Relaxed structures from a DFT study of a Si dangling bond (backed by three N) near the interface of Si3N4 on the polar faces of GaN

They can include metastable forms and reference structures, such as a clean host or a free molecule. Learned potentials proposed many of the starting structures, and made any amorphous part.

A reaction's end (Ga75H23N146Si50), relaxed in r2SCAN:
294
Lattice="11.4786 0 0 -0.4415 11.4701 0 -0.2932 -0.2245 23.9293" pbc="T T T"
H 7.244 10.315 0.018
N 10.162 1.229 0.453
N 0.03 6.629 0.544
N 9.188 4.402 0.691
N 1.688 0.431 0.842
N 6.998 1.965 0.799
N 3.848 2.715 0.839
N 0.764 3.561 0.849
N 6.131 4.981 0.768
N 2.168 8.856 0.83
N 10.539 9.635 0.781
N 4.308 11.089 0.778
N 3.059 5.775 0.867
N 8.306 7.355 0.921
N 5.265 8.077 0.892
N 7.42 10.403 1.008
Ga 8.742 2.497 1.257
Ga 10.134 7.839 1.347
Ga 9.233 10.971 1.319
Ga 6.531 0.273 1.449
Ga 0.405 1.675 1.367
Ga 5.697 3.17 1.413
Ga 10.953 4.874 1.424
Ga 4.752 6.262 1.417
Ga 1.784 7.028 1.364
Ga 0.843 10.181 1.386
Ga 3.377 0.9 1.452
Ga 2.588 4.083 1.466
Ga 7.848 5.562 1.458
Ga 3.918 9.338 1.49
Ga 7 8.614 1.554
N 0.356 1.74 3.341
N 8.797 2.505 3.273
N 10.968 4.833 3.343
N 10.106 7.847 3.309
N 9.22 10.937 3.298
N 6.534 0.197 3.401
N 3.475 0.948 3.403
N 5.656 3.26 3.371
N 2.572 4.002 3.408
N 7.876 5.55 3.379
N 4.816 6.317 3.385
N 1.693 7.089 3.35
N 3.91 9.364 3.409
N 0.815 10.123 3.36
N 7.003 8.613 3.459
Ga 1.683 0.45 3.988
Ga 10.092 1.236 3.994
Ga 7.014 1.996 3.962
Ga 3.902 2.734 4.028
Ga 0.804 3.509 3.999
Ga 9.211 4.268 3.983
Ga 6.103 5.031 4.021
Ga 3.024 5.807 3.983
Ga -0.052 6.603 4.016
Ga 8.351 7.336 4.015
Ga 2.122 8.862 4.019
Ga 10.531 9.647 3.975
Ga 7.456 10.427 4.006
Ga 5.23 8.084 4.056
Ga 4.345 11.158 4.055
N 7.007 1.988 5.933
N 9.214 4.276 5.934
N 3.021 5.806 5.947
N 10.527 9.648 5.935
N 1.687 0.458 5.96
N 10.091 1.224 5.957
N 3.902 2.744 5.978
N 0.808 3.511 5.954
N 6.114 5.034 5.962
N -0.067 6.584 5.963
N 8.342 7.345 5.956
N 5.226 8.097 5.99
N 2.13 8.876 5.968
N 7.453 10.415 5.958
N 4.343 11.16 5.998
Ga 6.559 0.21 6.6
Ga 3.446 0.966 6.62
Ga 0.379 1.732 6.623
Ga 8.762 2.494 6.587
Ga 5.673 3.245 6.593
Ga 2.576 4.024 6.6
Ga 10.979 4.789 6.591
Ga 7.883 5.554 6.565
Ga 4.783 6.301 6.599
Ga 1.711 7.087 6.593
Ga 10.101 7.879 6.601
Ga 7.003 8.626 6.577
Ga 3.894 9.372 6.611
Ga 0.808 10.152 6.618
Ga 9.214 10.912 6.61
N 8.757 2.499 8.539
N 5.666 3.24 8.544
N 10.99 4.791 8.542
N 7.878 5.568 8.503
N 4.787 6.291 8.546
N 1.715 7.09 8.534
N 6.995 8.629 8.521
N 3.891 9.359 8.55
N 6.546 0.198 8.562
N 3.444 0.969 8.575
N 0.386 1.73 8.595
N 2.575 4.02 8.558
N 10.106 7.907 8.55
N 0.814 10.15 8.589
N 9.211 10.911 8.571
Ga 9.203 4.303 9.13
Ga -0.057 6.603 9.136
Ga 8.332 7.356 9.124
Ga 5.233 8.084 9.141
Ga 10.084 1.23 9.195
Ga 6.991 1.983 9.19
Ga 3.896 2.752 9.216
Ga 0.831 3.515 9.241
Ga 6.126 5.02 9.16
Ga 3.012 5.802 9.197
Ga 2.132 8.862 9.219
Ga 7.441 10.399 9.19
Ga 4.316 11.144 9.175
Ga 1.705 0.445 9.28
Ga 10.543 9.682 9.283
N 8.34 7.379 11.04
N 10.06 1.245 11.135
N 9.196 4.342 11.054
N 6.138 4.989 11.113
N 3.004 5.804 11.143
N -0.065 6.637 11.054
N 5.244 8.049 11.077
N 4.274 11.098 11.11
N 6.991 1.968 11.159
N 3.895 2.759 11.171
N 0.825 3.528 11.239
N 2.143 8.837 11.175
N 7.424 10.397 11.161
N 1.714 0.431 11.258
N 10.55 9.745 11.315
Ga 6.471 0.163 11.713
Ga 8.773 2.567 11.702
Ga 10.959 4.87 11.653
Ga 7.869 5.624 11.72
Ga 4.793 6.255 11.71
Ga 10.088 7.9 11.732
Ga 6.995 8.589 11.71
Ga 3.93 9.287 11.745
Ga 5.663 3.223 11.78
Ga 1.671 7.054 11.806
Ga 3.484 0.967 11.864
Ga 0.349 1.711 11.85
Ga 2.602 4.054 11.919
Ga 9.124 11.003 11.867
Ga 0.924 10.11 12.004
H 3.738 1.121 13.443
H 0.207 1.502 13.386
N 6.093 0.013 13.544
N 8.955 2.948 13.555
N 10.794 5.202 13.585
N 8.08 5.768 13.638
N 5.003 6.105 13.61
N 9.991 7.819 13.629
N 6.98 8.275 13.602
N 1.396 7.133 13.723
N 4.058 8.688 13.737
N 2.945 4.271 13.793
N 9.021 -0.006 13.934
N 5.571 3.143 13.879
N 1.556 9.825 13.946
H -0.016 4.534 14.004
H 6.543 3.394 14.097
Si 9.156 4.57 14.086
H 4.259 9.625 14.12
Si 8.399 7.411 14.154
Si 5.489 7.611 14.204
Si -0.219 6.839 14.26
H 0.422 2.634 14.441
Si 4.542 4.655 14.367
Si 2.372 8.347 14.457
H 9.314 10.961 14.483
Si 5.596 1.338 14.584
Si 6.951 11.183 14.61
Si 8.836 1.712 14.717
N 0.535 3.378 15.135
Si 2.155 3.887 15.249
N 7.254 1.378 15.28
Si 0.889 10.595 15.251
N 1.515 0.8 15.51
N 10.665 10.634 15.683
N 3.358 2.737 15.848
N 9.214 4.324 15.754
N 4.652 0.459 15.908
N 10.089 1.823 15.925
N 5.685 7.645 15.925
N 8.466 7.842 15.864
N 6.57 10.175 15.907
N -0.388 6.791 16.008
N 4.681 4.85 16.107
N 2.776 8.056 16.135
Si 10.615 3.445 16.182
Si -0.107 0.793 16.292
Si 3.016 1.173 16.281
H 9.048 5.111 16.365
N 1.918 5.24 16.357
Si 7.043 8.606 16.433
Si 9.812 7.579 16.902
Si 4.323 7.92 16.871
N 1.288 10.023 16.895
Si 5.266 10.858 16.919
Si 4.516 3.351 16.99
H 6.41 2.081 17.068
Si 0.491 5.747 17.146
Si 3.377 5.388 17.199
Si -0.361 10.184 17.301
N 4.242 9.562 17.524
N -0.382 4.185 17.622
H 7.159 5.619 17.645
Si 2.5 9.158 17.612
N 5.68 2.371 17.724
N 2.585 1.341 17.929
N 10.309 8.905 17.949
N -0.132 0.296 18.013
N 9.477 6.407 18.097
H 6.28 6.572 18.073
N 3.854 6.73 18.107
N 7.15 8.815 18.132
N 6.856 0.125 18.171
N 3.456 4 18.2
H 2.04 0.596 18.336
H 5.745 7.011 18.377
N 0.649 6.746 18.578
H 8.783 2.136 18.709
Si 8.051 5.883 18.8
Si 2.663 2.713 18.944
Si 7.387 10.374 18.888
Si 5.909 1.272 19.149
N 9.701 2.178 19.141
Si 10.149 3.845 19.095
N 2.107 8.854 19.348
Si 10.394 0.656 19.441
N 8.459 4.373 19.443
Si 10.628 6.511 19.388
N 8.994 10.664 19.529
Si 6.515 8.093 19.647
Si 10.119 9.284 19.655
Si 4.248 6.269 19.834
Si 1.63 7.261 19.943
N 4.986 -0.079 19.951
N 1.306 3.011 19.992
N 3.833 2.288 20.105
N 5.43 4.899 20.134
N 10.998 4.978 20.085
N 7.524 6.823 20.177
N 2.573 5.845 20.323
N 9.918 7.755 20.322
N 4.905 7.912 20.262
N 6.646 9.725 20.305
N 6.412 2.467 20.368
N 2.154 0.312 20.518
Si 7.149 4.012 20.464
Si 1.166 4.646 20.649
N -0.021 9.878 20.615
Si 1.725 10.058 20.598
Si 4.905 3.37 20.74
Si 3.79 0.731 20.796
Si 4.798 9.713 20.8
Si 1.142 1.582 21.079
H -0.385 10.682 21.143
N 11.008 0.913 21.164
Si 8.694 7.336 21.444
H 0.174 8.221 21.524
N 0.713 7.355 21.563
N 3.148 9.865 21.683
Si 7.265 10.057 21.906
N 8.379 0.25 22.158
N 7.363 4.292 22.193
N 8.191 8.695 22.307
N 4.522 3.635 22.402
N 0.789 4.819 22.351
N 9.554 6.002 22.352
N 5.541 10.13 22.404
H 7.58 0.777 22.534
N 4.094 0.934 22.472
Si 9.812 1.239 22.511
N 10.127 3.02 22.526
N 1.688 2.293 22.555
H 5.5 6.113 22.559
Si -0.158 6.227 22.651
Si 8.976 4.382 22.844
Si 3.442 2.4 23.048
Si 5.786 4.717 22.95
Si 4.063 10.817 22.956
Si 0.387 3.341 23.058
H 1.933 8.63 23.737
H 10.18 9.395 23.689
H 7.96 7.291 23.839
H 5.01 7.907 23.801

A reaction's end (Ga75H23N146Si50), relaxed in r2SCAN:
294
Lattice="11.4786 0 0 -0.4415 11.4701 0 -0.2932 -0.2245 23.9293" pbc="T T T"
H 7.246 10.301 0.024
N 10.158 1.232 0.446
N 0.031 6.63 0.548
N 9.181 4.405 0.688
N 1.684 0.434 0.841
N 6.991 1.967 0.797
N 3.837 2.715 0.841
N 0.759 3.568 0.84
N 6.13 4.982 0.764
N 2.166 8.858 0.831
N 10.538 9.637 0.783
N 4.3 11.093 0.784
N 3.056 5.778 0.864
N 8.302 7.357 0.929
N 5.264 8.08 0.893
N 7.416 10.405 1.013
Ga 8.736 2.5 1.253
Ga 10.133 7.841 1.349
Ga 9.231 10.973 1.318
Ga 6.528 0.275 1.448
Ga 0.401 1.68 1.36
Ga 5.69 3.173 1.409
Ga 10.948 4.876 1.421
Ga 4.751 6.263 1.413
Ga 1.783 7.031 1.366
Ga 0.84 10.184 1.385
Ga 3.371 0.903 1.457
Ga 2.582 4.088 1.466
Ga 7.844 5.562 1.461
Ga 3.916 9.339 1.493
Ga 6.997 8.616 1.56
N 0.355 1.743 3.337
N 8.796 2.506 3.27
N 10.966 4.834 3.341
N 10.106 7.849 3.311
N 9.22 10.939 3.297
N 6.533 0.198 3.401
N 3.473 0.949 3.406
N 5.654 3.262 3.369
N 2.57 4.004 3.408
N 7.874 5.551 3.381
N 4.815 6.318 3.383
N 1.693 7.091 3.351
N 3.909 9.365 3.411
N 0.815 10.125 3.36
N 7.002 8.614 3.463
Ga 1.681 0.452 3.988
Ga 10.091 1.238 3.991
Ga 7.012 1.998 3.96
Ga 3.901 2.736 4.028
Ga 0.803 3.511 3.998
Ga 9.21 4.269 3.983
Ga 6.102 5.031 4.02
Ga 3.025 5.808 3.983
Ga -0.052 6.604 4.016
Ga 8.351 7.337 4.016
Ga 2.122 8.864 4.021
Ga 10.531 9.649 3.975
Ga 7.456 10.429 4.006
Ga 5.229 8.085 4.058
Ga 4.344 11.159 4.056
N 7.008 1.989 5.931
N 9.216 4.276 5.933
N 3.023 5.807 5.947
N 10.529 9.649 5.935
N 1.688 0.458 5.96
N 10.093 1.225 5.955
N 3.903 2.744 5.978
N 0.81 3.512 5.953
N 6.116 5.034 5.961
N -0.065 6.585 5.962
N 8.344 7.346 5.957
N 5.227 8.097 5.991
N 2.131 8.878 5.969
N 7.455 10.416 5.958
N 4.344 11.161 5.999
Ga 6.561 0.21 6.599
Ga 3.447 0.967 6.621
Ga 0.38 1.732 6.622
Ga 8.764 2.494 6.586
Ga 5.675 3.245 6.592
Ga 2.578 4.025 6.598
Ga 10.981 4.79 6.59
Ga 7.885 5.555 6.564
Ga 4.785 6.301 6.6
Ga 1.714 7.088 6.592
Ga 10.104 7.88 6.6
Ga 7.005 8.627 6.577
Ga 3.896 9.373 6.612
Ga 0.81 10.152 6.62
Ga 9.217 10.913 6.609
N 8.761 2.499 8.538
N 5.67 3.239 8.543
N 10.995 4.793 8.541
N 7.882 5.567 8.501
N 4.792 6.29 8.546
N 1.722 7.091 8.533
N 10.111 7.907 8.549
N 6.999 8.629 8.52
N 6.55 0.197 8.561
N 3.448 0.968 8.576
N 0.391 1.728 8.594
N 2.581 4.021 8.556
N 3.895 9.359 8.551
N 0.819 10.15 8.591
N 9.217 10.91 8.57
Ga 9.208 4.303 9.127
Ga -0.05 6.605 9.134
Ga 8.337 7.356 9.121
Ga 5.237 8.085 9.141
Ga 10.089 1.229 9.194
Ga 6.995 1.981 9.189
Ga 3.901 2.752 9.216
Ga 0.837 3.514 9.236
Ga 6.131 5.019 9.158
Ga 3.016 5.803 9.197
Ga 2.137 8.861 9.223
Ga 7.446 10.399 9.189
Ga 4.321 11.143 9.177
Ga 1.71 0.444 9.282
Ga 10.548 9.682 9.284
N 8.349 7.378 11.036
N 10.066 1.243 11.134
N 9.204 4.343 11.051
N 6.146 4.987 11.109
N 3.01 5.804 11.143
N -0.053 6.641 11.051
N 5.25 8.049 11.077
N 4.282 11.096 11.113
N 6.997 1.964 11.158
N 3.901 2.758 11.17
N 0.833 3.525 11.232
N 2.151 8.835 11.18
N 7.432 10.396 11.158
N 1.722 0.428 11.263
N 10.558 9.744 11.317
Ga 10.973 4.872 11.639
Ga 6.48 0.158 11.718
Ga 8.778 2.566 11.697
Ga 7.876 5.624 11.717
Ga 4.802 6.254 11.704
Ga 10.097 7.898 11.732
Ga 7.003 8.588 11.704
Ga 0.355 1.711 11.849
Ga 5.671 3.22 11.778
Ga 1.681 7.053 11.816
Ga 3.937 9.285 11.751
Ga 3.493 0.966 11.864
Ga 2.607 4.052 11.916
Ga 9.131 11.001 11.867
Ga 0.933 10.106 12.01
H 3.757 1.119 13.443
H 0.212 1.509 13.385
N 8.958 2.95 13.549
N 6.108 -0.001 13.551
N 10.822 5.203 13.566
N 8.098 5.77 13.633
N 5.019 6.102 13.602
N 10.004 7.818 13.63
N 6.989 8.276 13.594
N 1.411 7.126 13.739
N 4.066 8.682 13.745
N 2.951 4.274 13.788
N 9.03 -0.01 13.935
N 5.578 3.137 13.871
H 0.008 4.534 13.988
N 1.569 9.811 13.961
H 6.549 3.391 14.094
Si 9.186 4.575 14.061
H 4.27 9.619 14.127
Si 8.408 7.416 14.15
Si 5.501 7.609 14.197
Si -0.208 6.837 14.265
H 0.476 2.629 14.445
Si 4.547 4.652 14.35
Si 2.39 8.334 14.481
H 9.327 10.96 14.483
Si 5.603 1.329 14.581
Si 6.964 11.173 14.622
Si 8.846 1.712 14.709
N 0.574 3.378 15.134
N 7.265 1.374 15.282
Si 2.183 3.903 15.259
Si 0.891 10.583 15.257
N 1.516 0.789 15.509
N 9.31 4.358 15.717
N 10.666 10.629 15.685
N 3.36 2.724 15.843
N 4.654 0.447 15.901
N 10.106 1.831 15.911
N 5.697 7.638 15.91
N 8.47 7.856 15.858
N 6.589 10.168 15.928
N -0.386 6.795 16.017
N 4.65 4.834 16.083
Si 10.659 3.445 16.167
N 2.806 8.034 16.169
Si -0.105 0.789 16.286
Si 3.016 1.163 16.28
H 9.127 5.129 16.342
H 6.764 4.515 16.436
N 1.932 5.252 16.386
Si 7.04 8.583 16.446
H 7.314 4.019 16.454
Si 9.804 7.582 16.901
Si 4.375 7.916 16.903
N 1.287 10.014 16.9
Si 5.268 10.856 16.92
Si 4.505 3.336 16.986
H 6.384 2.054 17.082
Si 3.413 5.394 17.206
Si 0.49 5.748 17.155
Si -0.364 10.186 17.306
N 4.249 9.567 17.533
N 11.089 4.192 17.621
Si 2.512 9.156 17.608
N 5.646 2.337 17.731
N 2.583 1.342 17.929
H 6.788 6.094 17.885
N 10.299 8.908 17.949
N -0.147 0.305 18.01
N 9.394 6.425 18.089
N 4.048 6.691 18.105
N 6.847 0.115 18.177
N 3.464 3.999 18.2
N 7.087 8.763 18.159
H 2.037 0.6 18.34
N 0.602 6.74 18.593
H 8.735 2.126 18.663
Si 7.924 5.992 18.809
Si 2.656 2.72 18.941
Si 7.367 10.356 18.886
Si 10.06 3.876 19.049
N 9.639 2.196 19.125
Si 5.898 1.262 19.156
N 8.347 4.418 19.331
N 2.105 8.842 19.343
Si 10.359 0.676 19.425
Si 10.563 6.504 19.376
N 8.975 10.665 19.511
Si 6.502 8.118 19.726
Si 10.106 9.289 19.652
Si 4.271 6.268 19.827
Si 1.602 7.26 19.948
N 4.968 -0.077 19.958
N 1.285 3.016 19.972
N 3.803 2.294 20.124
N 10.919 4.969 20.079
N 5.422 4.893 20.165
N 2.56 5.852 20.279
N 7.5 6.857 20.265
N 9.898 7.763 20.324
N 4.893 7.914 20.275
N 6.635 9.748 20.323
N 6.393 2.464 20.37
Si 7.111 4.026 20.436
N 2.136 0.311 20.515
Si 1.116 4.645 20.616
N -0.032 9.881 20.606
Si 1.714 10.056 20.591
Si 3.769 0.734 20.801
Si 4.889 3.361 20.756
Si 4.776 9.728 20.81
N 10.983 0.927 21.143
Si 1.124 1.589 21.063
H -0.391 10.695 21.122
Si 8.695 7.37 21.481
H 0.161 8.227 21.528
N 0.702 7.363 21.569
N 3.133 9.868 21.685
Si 7.257 10.092 21.922
N 8.357 0.284 22.151
N 7.361 4.295 22.174
N 0.769 4.825 22.326
N 8.209 8.749 22.328
N 4.514 3.632 22.416
N 9.545 6.024 22.371
N 5.526 10.141 22.41
H 7.556 0.824 22.502
N 4.074 0.934 22.477
Si 9.798 1.255 22.504
N 1.671 2.296 22.544
N 10.118 3.03 22.524
H 5.494 6.116 22.563
Si -0.164 6.234 22.655
Si 8.966 4.392 22.84
Si 5.785 4.718 22.944
Si 3.425 2.402 23.05
Si 0.377 3.348 23.048
Si 4.047 10.823 22.964
H 1.932 8.632 23.738
H 10.171 9.396 23.692
H 7.955 7.285 23.848
H 5.009 7.912 23.803

A reaction's end (Ga75H23N146Si50), relaxed in r2SCAN:
294
Lattice="11.4786 0 0 -0.4415 11.4701 0 -0.2932 -0.2245 23.9293" pbc="T T T"
H 7.26 10.302 0.023
N 10.16 1.236 0.443
N 0.043 6.633 0.559
N 9.184 4.41 0.688
N 1.688 0.437 0.845
N 6.993 1.973 0.803
N 3.84 2.715 0.843
N 0.764 3.572 0.838
N 6.134 4.986 0.766
N 2.172 8.861 0.831
N 10.541 9.639 0.785
N 4.306 11.094 0.778
N 3.061 5.781 0.871
N 8.306 7.36 0.932
N 5.269 8.083 0.894
N 7.42 10.41 1.014
Ga 8.74 2.506 1.244
Ga 10.139 7.843 1.346
Ga 9.234 10.977 1.312
Ga 6.53 0.278 1.44
Ga 0.403 1.684 1.353
Ga 5.692 3.178 1.405
Ga 10.951 4.881 1.418
Ga 4.758 6.266 1.41
Ga 1.789 7.035 1.369
Ga 0.842 10.185 1.379
Ga 3.377 0.902 1.451
Ga 2.584 4.089 1.462
Ga 7.848 5.564 1.458
Ga 3.921 9.343 1.488
Ga 7.002 8.621 1.556
N 0.357 1.747 3.335
N 8.798 2.511 3.269
N 10.969 4.838 3.341
N 10.107 7.852 3.313
N 9.222 10.944 3.297
N 6.534 0.202 3.399
N 3.476 0.953 3.404
N 5.655 3.267 3.369
N 2.571 4.008 3.408
N 7.876 5.556 3.382
N 4.818 6.324 3.384
N 1.696 7.096 3.356
N 3.912 9.37 3.41
N 0.817 10.128 3.358
N 7.004 8.619 3.463
Ga 1.682 0.456 3.979
Ga 10.092 1.244 3.985
Ga 7.014 2.003 3.951
Ga 3.902 2.74 4.022
Ga 0.804 3.515 3.993
Ga 9.212 4.273 3.978
Ga 6.104 5.036 4.017
Ga 3.028 5.812 3.978
Ga -0.05 6.608 4.012
Ga 8.353 7.341 4.013
Ga 2.124 8.869 4.017
Ga 10.532 9.653 3.969
Ga 7.458 10.434 4
Ga 5.231 8.089 4.053
Ga 4.346 11.163 4.051
N 7.008 1.995 5.928
N 9.216 4.282 5.933
N 3.024 5.812 5.947
N 10.53 9.655 5.934
N 1.688 0.464 5.956
N 10.093 1.231 5.953
N 3.903 2.75 5.976
N 0.81 3.517 5.952
N 6.116 5.04 5.962
N -0.065 6.59 5.962
N 8.344 7.352 5.957
N 5.228 8.103 5.991
N 2.132 8.884 5.969
N 7.455 10.421 5.957
N 4.344 11.166 5.998
Ga 6.561 0.217 6.59
Ga 3.445 0.973 6.613
Ga 0.38 1.738 6.616
Ga 8.764 2.5 6.579
Ga 5.674 3.25 6.585
Ga 2.577 4.03 6.592
Ga 10.98 4.795 6.585
Ga 7.885 5.56 6.559
Ga 4.785 6.307 6.595
Ga 1.714 7.093 6.586
Ga 10.104 7.886 6.594
Ga 7.005 8.632 6.571
Ga 3.895 9.378 6.607
Ga 0.809 10.159 6.613
Ga 9.217 10.919 6.602
N 8.759 2.506 8.536
N 5.667 3.246 8.54
N 10.993 4.799 8.54
N 7.881 5.574 8.5
N 4.789 6.297 8.547
N 1.719 7.098 8.531
N 10.109 7.914 8.547
N 6.997 8.635 8.52
N 6.548 0.204 8.556
N 3.445 0.976 8.571
N 0.388 1.734 8.592
N 2.578 4.027 8.554
N 3.893 9.365 8.551
N 0.818 10.157 8.589
N 9.215 10.917 8.566
Ga 9.206 4.308 9.123
Ga 6.13 5.025 9.15
Ga -0.052 6.61 9.128
Ga 8.336 7.362 9.114
Ga 5.235 8.091 9.133
Ga 10.086 1.236 9.189
Ga 6.994 1.989 9.181
Ga 3.897 2.759 9.208
Ga 0.833 3.52 9.231
Ga 3.012 5.808 9.19
Ga 2.133 8.868 9.216
Ga 7.444 10.408 9.178
Ga 4.318 11.153 9.164
Ga 1.707 0.451 9.277
Ga 10.546 9.689 9.276
N -0.055 6.647 11.048
N 8.347 7.386 11.033
N 10.06 1.251 11.132
N 9.2 4.349 11.05
N 6.142 4.994 11.107
N 3.004 5.811 11.14
N 5.245 8.056 11.08
N 4.277 11.108 11.103
N 6.992 1.972 11.151
N 3.896 2.767 11.167
N 0.827 3.532 11.229
N 2.148 8.843 11.18
N 7.429 10.406 11.151
N 1.718 0.438 11.262
N 10.556 9.752 11.313
Ga 10.967 4.878 11.638
Ga 6.475 0.169 11.705
Ga 8.772 2.573 11.694
Ga 7.873 5.631 11.71
Ga 4.794 6.253 11.688
Ga 10.098 7.906 11.723
Ga 7.004 8.6 11.685
Ga 3.932 9.302 11.728
Ga 0.348 1.718 11.847
Ga 5.667 3.225 11.77
Ga 1.675 7.061 11.813
Ga 3.488 0.976 11.858
Ga 2.598 4.058 11.91
Ga 9.128 11.007 11.862
Ga 0.928 10.116 12.007
H 3.768 1.133 13.441
H 0.201 1.515 13.382
N 6.088 -0.001 13.535
N 8.93 2.955 13.549
N 10.808 5.21 13.564
N 8.083 5.784 13.631
N 5.011 6.107 13.604
N 10.002 7.828 13.62
N 6.983 8.289 13.588
N 1.405 7.138 13.736
N 2.936 4.285 13.786
N 4.07 8.699 13.764
N 9.013 -0.017 13.933
N 5.571 3.143 13.868
H -0.011 4.539 13.991
N 1.569 9.828 13.958
H 6.543 3.394 14.088
Si 9.17 4.582 14.061
Si 8.413 7.426 14.14
Si 5.489 7.63 14.124
H 4.274 9.647 14.121
Si 4.532 4.644 14.347
Si -0.215 6.844 14.269
H 0.452 2.639 14.442
Si 2.374 8.35 14.482
H 9.316 10.96 14.483
Si 5.58 1.325 14.573
Si 6.939 11.164 14.605
Si 8.829 1.71 14.707
N 0.552 3.387 15.131
N 7.247 1.354 15.278
Si 2.161 3.911 15.257
Si 0.886 10.607 15.252
N 1.515 0.812 15.504
N 9.281 4.367 15.714
N 10.661 10.651 15.673
N 3.366 2.752 15.838
N 8.472 7.867 15.843
N 4.64 0.452 15.897
N 10.09 1.84 15.899
N 5.721 7.542 15.948
N 6.503 10.115 15.877
N -0.393 6.804 16.014
N 4.663 4.87 16.082
Si 10.632 3.457 16.17
H 5.898 6.544 16.187
N 2.796 8.051 16.163
Si -0.112 0.81 16.283
Si 3.012 1.188 16.279
H 7.257 4.007 16.443
H 9.085 5.123 16.356
N 1.909 5.256 16.383
Si 7.095 8.618 16.478
H 6.915 4.529 16.851
Si 9.8 7.579 16.919
Si 4.32 7.935 16.95
N 1.274 10.033 16.893
Si 5.259 10.871 16.929
Si 4.516 3.358 16.989
H 6.388 2.065 17.085
Si 3.38 5.394 17.21
Si 0.462 5.749 17.166
Si -0.382 10.207 17.302
N 4.24 9.572 17.527
N 11.065 4.2 17.619
Si 2.476 9.176 17.625
N 5.639 2.34 17.723
N 2.579 1.358 17.924
N 10.288 8.928 17.944
N -0.153 0.328 18.001
N 9.361 6.436 18.088
N 4.012 6.693 18.095
N 7.13 8.828 18.15
N 6.844 0.126 18.168
N 3.465 4.005 18.195
H 2.017 0.622 18.325
N 0.574 6.742 18.598
H 8.691 2.138 18.721
Si 7.751 6.039 18.699
Si 2.664 2.726 18.949
Si 7.37 10.383 18.914
Si 9.995 3.91 19.044
N 9.621 2.215 19.123
Si 5.894 1.281 19.162
N 8.313 4.449 19.295
N 2.09 8.848 19.338
Si 10.355 0.703 19.427
Si 10.508 6.505 19.371
N 8.981 10.691 19.519
Si 6.541 8.041 19.674
Si 10.107 9.304 19.658
Si 4.276 6.272 19.829
Si 1.579 7.261 19.948
N 4.983 -0.076 19.952
N 1.297 3.024 19.973
N 3.823 2.289 20.114
N 10.896 4.972 20.077
N 5.404 4.897 20.178
N 4.903 7.913 20.236
N 2.551 5.861 20.264
N 7.532 6.849 20.347
N 9.911 7.782 20.33
N 6.646 9.714 20.322
N 6.404 2.484 20.366
Si 7.112 4.07 20.421
N 2.145 0.319 20.512
Si 1.097 4.653 20.604
N -0.027 9.899 20.604
Si 1.718 10.063 20.595
Si 3.781 0.728 20.798
Si 4.9 3.359 20.766
Si 4.813 9.705 20.799
N 10.99 0.945 21.139
Si 1.132 1.597 21.062
H -0.385 10.714 21.119
Si 8.711 7.392 21.5
H 0.158 8.233 21.538
N 0.71 7.376 21.582
N 3.148 9.868 21.672
Si 7.278 10.091 21.915
N 8.357 0.3 22.134
N 7.364 4.308 22.174
N 0.774 4.829 22.32
H 7.548 0.848 22.449
N 4.521 3.627 22.424
N 9.565 6.037 22.392
N 8.268 8.792 22.357
N 5.541 10.135 22.408
N 4.081 0.932 22.475
Si 9.797 1.267 22.495
N 1.678 2.298 22.545
N 10.121 3.039 22.527
H 5.481 6.12 22.57
Si -0.155 6.24 22.661
Si 8.971 4.409 22.834
Si 5.79 4.725 22.941
Si 3.431 2.4 23.05
Si 0.381 3.354 23.043
Si 4.06 10.818 22.952
H 1.935 8.629 23.738
H 10.153 9.394 23.694
H 7.962 7.287 23.85
H 5.016 7.915 23.804
